Relaxed structures: P63/mmc Ti(0001) on Fm-3m Au(111)

1 cell of Ti(0001) on 1 of Au(111), with [2-1-10] along [10-1]; the film is strained by −0.8% and −0.8% in the plane and +0.5% along its normal. The learned potential PET-MAD placed the film on the substrate, for up to three pairs of terminations. DFT then relaxed up to 6 Å on each side of the interface, with the rest of the substrate held and the rest of the film rigid, and the same atoms of each slab alone.

The interface (Au5Ti5), relaxed in r2SCAN+rVV10:
10
Lattice="2.9074 0 0 -1.4537 2.5178 0 0 0 34.56" pbc="T T F"
Au 0.001 1.676 6.793
Au 1.454 2.514 9.221
Au 1.454 0.839 11.592
Au 0.009 1.673 13.97
Au -1.445 2.511 16.399
Ti 1.479 0.82 18.602
Ti 0.017 1.662 20.836
Ti 1.468 0.827 23.188
Ti 0.014 1.665 25.557
Ti 1.458 0.828 27.739

The strained slab of P63/mmc Ti(0001) alone (Ti5), relaxed in r2SCAN+rVV10:
5
Lattice="2.9074 0 0 -1.4537 2.5178 0 0 0 22.4" pbc="T T F"
Ti 1.427 0.849 6.662
Ti -0.013 1.681 8.827
Ti 1.453 0.836 11.198
Ti -0.001 1.674 13.567
Ti 1.444 0.837 15.749
